Relaxed crystal structures

TlAgO2 (R-3m), relaxed in HSE06:
{"group": "R-3m", "cell": {"a": 3.429, "c": 19.096}, "sites": [["Tl", "3a", 0, 0, 0], ["Ag", "3b", 0, 0, 0.5], ["O", "6c", 0, 0, 0.3912]]}
